Relaxed crystal structures

Ca3TiOS4 (P4/mmm), relaxed in r2SCAN:
{"group": "P4/mmm", "cell": {"a": 6.843, "c": 3.669}, "sites": [["Ca", "1a", 0, 0, 0], ["Ca", "2f", 0, 0.5, 0], ["Ti", "1d", 0.5, 0.5, 0.5], ["O", "1c", 0.5, 0.5, 0], ["S", "4k", 0.2411, 0.2411, 0.5]]}

Ca3TiOS4 (Pnnm), relaxed in r2SCAN:
{"group": "Pnnm", "cell": {"a": 9.202, "b": 10.338, "c": 3.882}, "sites": [["Ti", "2a", 0, 0, 0], ["O", "2b", 0, 0, 0.5], ["Ca", "2c", 0, 0.5, 0], ["Ca", "4g", 0.1992, 0.2068, 0.5], ["S", "4g", 0.2745, 0.0057, 0], ["S", "4g", 0.9954, 0.2382, 0]]}

Ca3TiOS4 (Pca21), relaxed in r2SCAN:
{"group": "Pca2_1", "cell": {"a": 7.747, "b": 7.884, "c": 12.977}, "sites": [["Ca", "4a", 0.846, 0.7433, 0.24], ["Ca", "4a", 0.93, 0.4563, -0.0074], ["Ca", "4a", 0.5242, 0.0384, 0.021], ["Ti", "4a", 0.8247, 0.2024, 0.2376], ["O", "4a", 0.9094, 0.0172, 0.1848], ["S", "4a", 0.658, 0.3237, 0.1115], ["S", "4a", 1.0166, 0.3972, 0.2982], ["S", "4a", 0.65, 0.1445, 0.3733], ["S", "4a", 0.7231, 0.7444, 0.0266]]}

Ca3TiOS4 (C2/m), relaxed in r2SCAN:
{"group": "C2/m", "cell": {"a": 5.634, "b": 16.787, "c": 30.959, "beta": 94.17}, "sites": [["Ti", "2a", 0, 0, 0], ["Ti", "4g", 0, 0.1975, 0], ["Ti", "4g", 0, 0.4112, 0], ["O", "4i", 0.6687, 0, -0.0249], ["S", "8j", 0.3606, 0.1951, 0.0462], ["S", "8j", 0.3571, 0.3994, 0.0482], ["Ca", "4i", 0.8602, 0, 0.1484], ["Ca", "8j", 0.8594, 0.3332, 0.1483], ["S", "4i", 0.359, 0, 0.1462], ["S", "8j", 0.359, 0.333, 0.1496], ["S", "4i", 0.8957, 0, 0.2399], ["S", "8j", 0.8955, 0.3335, 0.2403], ["Ca", "4i", 0.3957, 0, 0.2399], ["Ca", "8j", 0.3959, 0.3332, 0.2414], ["Ca", "4i", 0.9321, 0, 0.3314], ["Ca", "8j", 0.9321, 0.3336, 0.3315], ["S", "4i", 0.4334, 0, 0.3346], ["S", "8j", 0.4336, 0.3333, 0.3352], ["S", "4i", 0.9686, 0, 0.4215], ["S", "8j", 0.9686, 0.3334, 0.4215], ["Ca", "4i", 0.475, 0, 0.4375], ["Ca", "8j", 0.475, 0.3333, 0.4375], ["Ti", "2c", 0, 0, 0.5], ["Ti", "4h", 0, 0.3333, 0.5], ["O", "8j", 0.25, 0.0833, 0.5], ["O", "4f", 0.25, 0.25, 0.5]]}

Ca4TiO2S4 (I4/mmm), no spin, relaxed in r2SCAN:
{"group": "I4/mmm", "cell": {"a": 3.944, "c": 26.34}, "sites": [["Ti", "2a", 0, 0, 0], ["O", "4c", 0, 0.5, 0], ["S", "4e", 0, 0, 0.0923], ["Ca", "4e", 0, 0, 0.1984], ["S", "4e", 0, 0, 0.3068], ["Ca", "4e", 0, 0, 0.4266]]}

Ca3TiOS4 (Cm), relaxed in r2SCAN:
{"group": "Cm", "cell": {"a": 5.688, "b": 16.901, "c": 30.89, "beta": 90.27}, "sites": [["Ti", "2a", 0, 0, 0], ["Ti", "4b", -0.0035, 0.1994, 0.0021], ["Ti", "4b", -0.0014, 0.4009, 0.0007], ["S", "2a", 0.3357, 0, 0.0462], ["S", "4b", 0.3356, 0.1993, 0.0489], ["S", "4b", 0.3349, 0.4012, 0.0474], ["S", "2a", 0.6635, 0, 0.953], ["S", "4b", 0.6617, 0.2009, 0.9551], ["S", "4b", 0.6621, 0.3983, 0.9543], ["Ca", "2a", 0.773, 0, 0.1525], ["Ca", "4b", 0.7728, 0.3324, 0.1519], ["S", "2a", 0.272, 0, 0.1514], ["S", "4b", 0.2717, 0.3334, 0.1521], ["S", "2a", 0.775, 0, 0.2438], ["S", "4b", 0.7746, 0.3335, 0.2438], ["Ca", "2a", 0.275, 0, 0.2438], ["Ca", "4b", 0.2746, 0.3332, 0.2437], ["Ca", "2a", 0.7773, 0, 0.3363], ["Ca", "4b", 0.7771, 0.3333, 0.3363], ["S", "2a", 0.2773, 0, 0.3362], ["S", "4b", 0.2771, 0.3333, 0.3362], ["S", "2a", 0.7797, 0, 0.4286], ["S", "4b", 0.7796, 0.3334, 0.4286], ["Ca", "2a", 0.2797, 0, 0.4287], ["Ca", "4b", 0.2796, 0.3333, 0.4286], ["Ca", "2a", 0.7824, 0, 0.5213], ["Ca", "4b", 0.7819, 0.3334, 0.5217], ["S", "2a", 0.2824, 0, 0.5209], ["S", "4b", 0.2819, 0.3334, 0.5204], ["S", "2a", 0.7856, 0, 0.6139], ["S", "4b", 0.7841, 0.3338, 0.6142], ["Ca", "2a", 0.2854, 0, 0.613], ["Ca", "4b", 0.2842, 0.3326, 0.6124], ["Ca", "2a", 0.7916, 0, 0.708], ["Ca", "4b", 0.7818, 0.3283, 0.7152], ["S", "2a", 0.2938, 0, 0.7052], ["S", "4b", 0.2863, 0.3379, 0.701], ["Ti", "2a", 0.2423, 0, 0.7841], ["Ti", "4b", 0.2626, 0.3295, 0.7846], ["O", "4b", 0.5215, 0.0924, 0.7884], ["O", "4b", 0.0185, 0.0783, 0.785], ["O", "4b", 0.5871, 0.2614, 0.7748], ["Ca", "2a", 0.7524, 0, 0.8319], ["Ca", "4b", 0.7326, 0.3292, 0.8368], ["S", "2a", 0.2702, 0, 0.8628], ["O", "4b", 0.3235, 0.3105, 0.8411]]}

Ca3TiOS4 (Cmcm), relaxed in r2SCAN:
{"group": "Cmcm", "cell": {"a": 3.959, "b": 197.185, "c": 3.934}, "sites": [["Ti", "4c", 0, 0.0057, 0.25], ["O", "4c", 0, 0.9959, 0.25], ["O", "4c", 0, 0.5072, 0.25], ["Ti", "4c", 0, 0.5171, 0.25], ["O", "4c", 0, 0.0158, 0.25], ["O", "4c", 0, 0.4818, 0.25], ["S", "4c", 0, 0.5294, 0.25], ["Ca", "4c", 0, 0.973, 0.25], ["Ca", "4c", 0, 0.5436, 0.25], ["S", "4c", 0, 0.9569, 0.25], ["S", "4c", 0, 0.5579, 0.25], ["Ca", "4c", 0, 0.9422, 0.25], ["Ca", "4c", 0, 0.5724, 0.25], ["S", "4c", 0, 0.9276, 0.25], ["S", "4c", 0, 0.5869, 0.25], ["Ca", "4c", 0, 0.9131, 0.25], ["Ca", "4c", 0, 0.6015, 0.25], ["S", "4c", 0, 0.8985, 0.25], ["S", "4c", 0, 0.616, 0.25], ["Ca", "4c", 0, 0.884, 0.25], ["Ca", "4c", 0, 0.6306, 0.25], ["S", "4c", 0, 0.8694, 0.25], ["S", "4c", 0, 0.6451, 0.25], ["Ca", "4c", 0, 0.8548, 0.25], ["Ca", "4c", 0, 0.6597, 0.25], ["S", "4c", 0, 0.8403, 0.25], ["S", "4c", 0, 0.6742, 0.25], ["Ca", "4c", 0, 0.8257, 0.25], ["Ca", "4c", 0, 0.6886, 0.25], ["S", "4c", 0, 0.8112, 0.25], ["S", "4c", 0, 0.704, 0.25], ["Ti", "4c", 0, 0.21, 0.25], ["S", "4c", 0, 0.784, 0.25], ["S", "4c", 0, 0.7307, 0.25], ["Ti", "4c", 0, 0.2367, 0.25], ["S", "4c", 0, 0.7572, 0.25]]}

Ca3TiOS4 (P-1), relaxed in r2SCAN:
{"group": "P-1", "cell": {"a": 5.706, "b": 5.662, "c": 45.686, "alpha": 93.9, "beta": 85.92, "gamma": 90.28}, "sites": [["Ti", "2i", 0.2325, 0.0062, 0.0223], ["Ti", "2i", 0.7107, 0.0528, 0.0527], ["S", "2i", 0.5695, 0.2688, 0.0184], ["S", "2i", 0.8975, 0.7667, 0.0199], ["S", "2i", 0.0437, 0.2842, 0.0558], ["S", "2i", 0.3994, 0.7866, 0.0563], ["S", "2i", 0.6234, 0.1451, 0.109], ["S", "2i", 1.0971, 0.65, 0.1177], ["Ca", "2i", 1.1208, 0.1421, 0.1124], ["Ca", "2i", 0.6011, 0.6461, 0.1134], ["Ca", "2i", 0.5786, 0.1805, 0.1763], ["Ca", "2i", 1.0728, 0.6815, 0.1772], ["S", "2i", 1.0784, 0.1812, 0.1762], ["S", "2i", 0.5728, 0.6804, 0.176], ["S", "2i", 0.5409, 0.215, 0.2388], ["S", "2i", 1.0387, 0.7157, 0.2398], ["Ca", "2i", 1.0408, 0.2152, 0.2389], ["Ca", "2i", 0.5392, 0.7151, 0.239], ["Ca", "2i", 0.5044, 0.2497, 0.3021], ["Ca", "2i", 1.0038, 0.7498, 0.3023], ["S", "2i", 1.0047, 0.2494, 0.3015], ["S", "2i", 0.5043, 0.7493, 0.3015], ["S", "2i", 0.4681, 0.2844, 0.3655], ["S", "2i", 0.9679, 0.7845, 0.3657], ["Ca", "2i", 0.9697, 0.283, 0.3632], ["Ca", "2i", 0.4695, 0.783, 0.3632], ["S", "2i", 0.9292, 0.3215, 0.4241], ["S", "2i", 0.4291, 0.8216, 0.4241], ["Ca", "2i", 0.432, 0.3195, 0.4348], ["Ca", "2i", 0.932, 0.8194, 0.4347], ["Ti", "2i", 0.9294, 0.3212, 0.4769], ["Ti", "2i", 0.4294, 0.8213, 0.4769], ["O", "2i", 0.1417, 0.6082, 0.4801], ["O", "2i", 0.6415, 0.1083, 0.4801], ["O", "2i", 0.1449, 0.1043, 0.4725], ["O", "2i", 0.645, 0.6043, 0.4725]]}

Ca3TiOS4 (P1), relaxed in r2SCAN:
{"group": "P1", "cell": {"a": 5.708, "b": 5.667, "c": 45.992, "alpha": 89.36, "beta": 86.94, "gamma": 88.66}, "sites": [["Ti", "1a", 0.236, 0.992, 0.022], ["Ti", "1a", 0.7166, 0.0218, 0.053], ["Ti", "1a", 0.7574, 0.0037, 0.9792], ["Ti", "1a", 0.2746, 0.0172, 0.9466], ["S", "1a", 0.5662, 0.2581, 0.0186], ["S", "1a", 0.9065, 0.7551, 0.0201], ["S", "1a", 0.0464, 0.2478, 0.0557], ["S", "1a", 0.4159, 0.7506, 0.0559], ["S", "1a", 0.4307, 0.755, 0.9807], ["S", "1a", 0.0866, 0.2548, 0.9818], ["S", "1a", 0.9573, 0.7518, 0.945], ["S", "1a", 0.5979, 0.2702, 0.9464], ["S", "1a", 0.6292, 0.0883, 0.108], ["S", "1a", 0.1041, 0.5897, 0.1166], ["Ca", "1a", 0.1265, 0.0853, 0.1124], ["Ca", "1a", 0.6076, 0.5863, 0.1128], ["Ca", "1a", 0.5937, 0.0818, 0.1752], ["Ca", "1a", 0.088, 0.5827, 0.1758], ["S", "1a", 0.0936, 0.0831, 0.1749], ["S", "1a", 0.5879, 0.5819, 0.1746], ["S", "1a", 0.5651, 0.0774, 0.2367], ["S", "1a", 0.063, 0.5777, 0.2376], ["Ca", "1a", 0.0648, 0.0777, 0.2372], ["Ca", "1a", 0.5632, 0.5773, 0.2373], ["Ca", "1a", 0.5376, 0.0724, 0.2993], ["Ca", "1a", 0.0371, 0.5725, 0.2995], ["S", "1a", 0.0377, 0.0726, 0.2991], ["S", "1a", 0.5372, 0.5725, 0.2991], ["S", "1a", 0.5109, 0.0675, 0.3611], ["S", "1a", 0.0108, 0.5675, 0.3612], ["Ca", "1a", 0.0108, 0.0675, 0.3614], ["Ca", "1a", 0.5107, 0.5674, 0.3614], ["Ca", "1a", 0.4841, 0.0624, 0.4235], ["Ca", "1a", 0.9841, 0.5624, 0.4235], ["S", "1a", 0.9842, 0.0625, 0.4232], ["S", "1a", 0.4842, 0.5625, 0.4232], ["S", "1a", 0.4576, 0.0574, 0.4853], ["S", "1a", 0.9576, 0.5574, 0.4853], ["Ca", "1a", 0.9575, 0.0574, 0.4855], ["Ca", "1a", 0.4575, 0.5574, 0.4855], ["Ca", "1a", 0.4309, 0.0524, 0.5476], ["Ca", "1a", 0.9309, 0.5524, 0.5476], ["S", "1a", 0.931, 0.0524, 0.5473], ["S", "1a", 0.431, 0.5524, 0.5473], ["S", "1a", 0.4043, 0.0474, 0.6094], ["S", "1a", 0.9044, 0.5474, 0.6094], ["Ca", "1a", 0.9043, 0.0474, 0.6095], ["Ca", "1a", 0.4043, 0.5474, 0.6095], ["Ca", "1a", 0.3775, 0.0423, 0.672], ["Ca", "1a", 0.8775, 0.5424, 0.672], ["S", "1a", 0.8779, 0.0425, 0.6711], ["S", "1a", 0.3779, 0.5424, 0.6711], ["S", "1a", 0.3506, 0.0371, 0.7344], ["S", "1a", 0.8508, 0.5374, 0.7344], ["Ca", "1a", 0.8517, 0.0377, 0.7324], ["Ca", "1a", 0.3517, 0.5375, 0.7326], ["Ca", "1a", 0.325, 0.0337, 0.8024], ["Ca", "1a", 0.825, 0.535, 0.8024], ["S", "1a", 0.8197, 0.0286, 0.7925], ["S", "1a", 0.3212, 0.5267, 0.7928], ["Ti", "1a", 0.8334, 0.0522, 0.8451], ["Ti", "1a", 0.3282, 0.5573, 0.8459], ["O", "1a", 0.043, 0.2682, 0.8401], ["O", "1a", 0.5436, 0.7672, 0.8402], ["O", "1a", 0.5399, 0.2659, 0.8503], ["O", "1a", 0.0431, 0.771, 0.8492], ["Ti", "1a", 0.5257, 0.2492, 0.8922], ["Ti", "1a", -0.0276, 0.7093, 0.8916], ["O", "1a", 0.7738, 0.0099, 0.8867], ["O", "1a", 0.2663, 0.5198, 0.8872], ["O", "1a", 0.294, 0.0482, 0.9065], ["O", "1a", 0.7582, 0.505, 0.8929]]}

Ca3TiOS4 (P-1), relaxed in r2SCAN:
{"group": "P-1", "cell": {"a": 5.67, "b": 5.66, "c": 45.899, "alpha": 91.11, "beta": 92.28, "gamma": 88.92}, "sites": [["Ti", "2i", 0.2559, -0.0073, 0.0154], ["Ti", "2i", 0.7678, -0.0018, 0.0643], ["Ti", "2i", 0.2669, 0.0478, 0.0871], ["S", "2i", 0.5865, 0.2468, 0.0204], ["S", "2i", 0.9218, 0.7573, 0.0195], ["S", "2i", 0.0841, 0.2828, 0.0551], ["S", "2i", 0.4315, 0.7533, 0.0567], ["O", "2i", 0.5829, 0.159, 0.0908], ["O", "2i", 0.9911, 0.8623, 0.0893], ["S", "2i", 0.1593, 0.1945, 0.1377], ["S", "2i", 0.6145, 0.7006, 0.1407], ["Ca", "2i", 0.6539, 0.2045, 0.1402], ["Ca", "2i", 0.1069, 0.6906, 0.1376], ["Ca", "2i", 0.1612, 0.2034, 0.202], ["Ca", "2i", 0.6488, 0.7064, 0.2013], ["S", "2i", 0.6608, 0.2064, 0.202], ["S", "2i", 0.1481, 0.7034, 0.2008], ["S", "2i", 0.1762, 0.2139, 0.2638], ["S", "2i", 0.6728, 0.7147, 0.264], ["Ca", "2i", 0.6761, 0.2147, 0.2639], ["Ca", "2i", 0.1726, 0.7138, 0.2634], ["Ca", "2i", 0.1949, 0.2237, 0.3264], ["Ca", "2i", 0.694, 0.7239, 0.3263], ["S", "2i", 0.6947, 0.2238, 0.3258], ["S", "2i", 0.1937, 0.7235, 0.3256], ["S", "2i", 0.2147, 0.2332, 0.3893], ["S", "2i", 0.7145, 0.7333, 0.3894], ["Ca", "2i", 0.714, 0.233, 0.387], ["Ca", "2i", 0.2137, 0.7329, 0.3869], ["S", "2i", 0.7332, 0.242, 0.4474], ["S", "2i", 0.2331, 0.742, 0.4474], ["Ca", "2i", 0.2367, 0.2437, 0.4582], ["Ca", "2i", 0.7366, 0.7437, 0.4581], ["Ti", "2i", 0.75, 0.25, 0.5], ["O", "1b", 0, 0, 0.5], ["O", "1f", 0.5, 0, 0.5], ["O", "1g", 0, 0.5, 0.5], ["O", "1h", 0.5, 0.5, 0.5]]}

Ca3TiOS4 (P-1), relaxed in r2SCAN:
{"group": "P-1", "cell": {"a": 5.643, "b": 5.724, "c": 47.043, "alpha": 90.45, "beta": 89.26, "gamma": 88.73}, "sites": [["Ti", "2i", 0.2555, -0.0052, 0.02], ["Ti", "2i", 0.7531, -0.0124, 0.0537], ["Ti", "2i", 0.2244, 0.0071, 0.0952], ["Ti", "2i", 0.7135, 0.0441, 0.1148], ["S", "2i", 0.5841, 0.2465, 0.0192], ["S", "2i", 0.9144, 0.75, 0.0184], ["S", "2i", 0.078, 0.254, 0.0547], ["S", "2i", 0.4097, 0.7475, 0.0549], ["O", "2i", 0.551, 0.1808, 0.0875], ["O", "2i", 0.9052, 0.8636, 0.0881], ["O", "2i", 0.0384, 0.171, 0.1206], ["O", "2i", 0.4512, 0.8552, 0.1199], ["S", "2i", 0.5639, 0.2261, 0.1639], ["S", "2i", 0.0126, 0.7342, 0.1677], ["Ca", "2i", 0.0557, 0.2403, 0.1679], ["Ca", "2i", 0.5104, 0.7193, 0.1663], ["Ca", "2i", 0.5372, 0.2297, 0.2274], ["Ca", "2i", 0.0235, 0.7341, 0.2271], ["S", "2i", 0.0367, 0.2339, 0.2279], ["S", "2i", 0.5231, 0.7301, 0.2271], ["S", "2i", 0.5252, 0.2354, 0.2878], ["S", "2i", 0.0214, 0.7365, 0.2881], ["Ca", "2i", 0.0251, 0.2365, 0.2881], ["Ca", "2i", 0.5214, 0.7353, 0.2878], ["Ca", "2i", 0.5171, 0.2398, 0.3485], ["Ca", "2i", 0.0161, 0.7401, 0.3485], ["S", "2i", 0.0172, 0.2401, 0.3486], ["S", "2i", 0.5161, 0.7398, 0.3485], ["S", "2i", 0.5101, 0.2439, 0.4091], ["S", "2i", 0.0098, 0.744, 0.4091], ["Ca", "2i", 0.0101, 0.244, 0.4091], ["Ca", "2i", 0.5098, 0.7439, 0.4091], ["Ca", "2i", 0.5034, 0.248, 0.4697], ["Ca", "2i", 0.0033, 0.748, 0.4697], ["S", "2i", 0.0034, 0.248, 0.4697], ["S", "2i", 0.5033, 0.748, 0.4697]]}

Ca3TiOS4 (P-1), relaxed in r2SCAN:
{"group": "P-1", "cell": {"a": 5.718, "b": 6.81, "c": 21.038, "alpha": 98.84, "beta": 91.29, "gamma": 112.18}, "sites": [["Ca", "2i", 0.0197, 0.029, 0.212], ["Ca", "2i", 0.1386, 0.2831, 0.9689], ["Ca", "2i", 0.2431, 0.5333, 0.7202], ["Ca", "2i", 0.3078, 0.5931, 0.1551], ["Ca", "2i", 0.4203, 0.8454, 0.9071], ["Ca", "2i", 0.4299, 0.8925, 0.3453], ["Ti", "2i", 0.1414, 0.2905, 0.3899], ["Ti", "2i", 0.2915, 0.5871, 0.5508], ["O", "2i", 0.1086, 0.5867, 0.6216], ["O", "2i", 0.4224, 0.2035, 0.4046], ["S", "2i", 0.0372, 0.7709, 0.5127], ["S", "2i", 0.0631, 0.078, 0.6675], ["S", "2i", 0.0806, 0.1566, 0.0911], ["S", "2i", 0.1934, 0.4104, 0.8453], ["S", "2i", 0.2568, 0.4551, 0.2775], ["S", "2i", 0.3625, 0.7187, 0.0313], ["S", "2i", 0.4679, 0.6416, 0.4411], ["S", "2i", 0.4823, 0.9712, 0.7822]]}
